Relaxed crystal structures

Li6Nb2O7 (P-1), relaxed in r2SCAN:
{"group": "P-1", "cell": {"a": 5.154, "b": 5.253, "c": 5.937, "alpha": 85.35, "beta": 70.21, "gamma": 76.77}, "sites": [["Li", "2i", 0.2507, 0.5789, 0.4518], ["Li", "2i", 0.2565, 0.1155, 0.1548], ["Li", "2i", 0.3135, 0.1348, 0.688], ["Nb", "2i", 0.2732, 0.6286, 0.9397], ["O", "1a", 0, 0, 0], ["O", "2i", 0.0015, 0.4837, 0.2298], ["O", "2i", 0.4698, 0.7561, 0.1458], ["O", "2i", 0.4877, 0.7522, 0.6389]]}

NbFeBeAl (F-43m), relaxed in r2SCAN:
{"group": "F-43m", "cell": {"a": 5.838}, "sites": [["Al", "4a", 0, 0, 0], ["Nb", "4b", 0.5, 0.5, 0.5], ["Fe", "4c", 0.25, 0.25, 0.25], ["Be", "4d", 0.75, 0.75, 0.75]]}

LiNbFeSi (F-43m), relaxed in r2SCAN:
{"group": "F-43m", "cell": {"a": 5.789}, "sites": [["Si", "4a", 0, 0, 0], ["Nb", "4b", 0.5, 0.5, 0.5], ["Fe", "4c", 0.25, 0.25, 0.25], ["Li", "4d", 0.75, 0.75, 0.75]]}

Ta2NbCo3Si3 (Imm2), relaxed in r2SCAN:
{"group": "Imm2", "cell": {"a": 3.956, "b": 11.867, "c": 5.595}, "sites": [["Nb", "2a", 0, 0, 0], ["Ta", "4d", 0, 0.3336, 0.0003], ["Si", "2a", 0, 0, 0.4999], ["Si", "4d", 0, 0.3324, 0.5004], ["Co", "2b", 0, 0.5, 0.7495], ["Co", "4d", 0, 0.1666, 0.7505]]}

NbVCo2Si2 (P-4m2), relaxed in r2SCAN:
{"group": "P-4m2", "cell": {"a": 3.887, "c": 5.498}, "sites": [["Nb", "1a", 0, 0, 0], ["V", "1c", 0.5, 0.5, 0.5], ["Si", "1b", 0.5, 0.5, 0], ["Si", "1d", 0, 0, 0.5], ["Co", "2g", 0, 0.5, 0.2596]]}

Ta2NbCo3Si3 (Pnma), relaxed in r2SCAN:
{"group": "Pnma", "cell": {"a": 6.189, "b": 10.9, "c": 6.981}, "sites": [["Nb", "4c", 0.0195, 0.25, 0.1795], ["Ta", "8d", 0.0192, 0.5828, 0.1803], ["Co", "4c", 0.1401, 0.25, 0.566], ["Co", "8d", 0.1405, 0.5824, 0.5626], ["Si", "4c", 0.2757, 0.25, 0.8836], ["Si", "8d", 0.2758, 0.5841, 0.8829]]}

Ta2NbCo3Si3 (Amm2), relaxed in r2SCAN:
{"group": "Amm2", "cell": {"a": 3.66, "b": 10.608, "c": 6.144}, "sites": [["Nb", "2b", 0.5, 0, 0.58], ["Ta", "4e", 0.5, 0.2906, 0.7095], ["Co", "2a", 0, 0, 0.2412], ["Co", "4d", 0, 0.1237, 0.8787], ["Si", "2b", 0.5, 0, -0.0028], ["Si", "4d", 0, 0.3342, 0.0003]]}
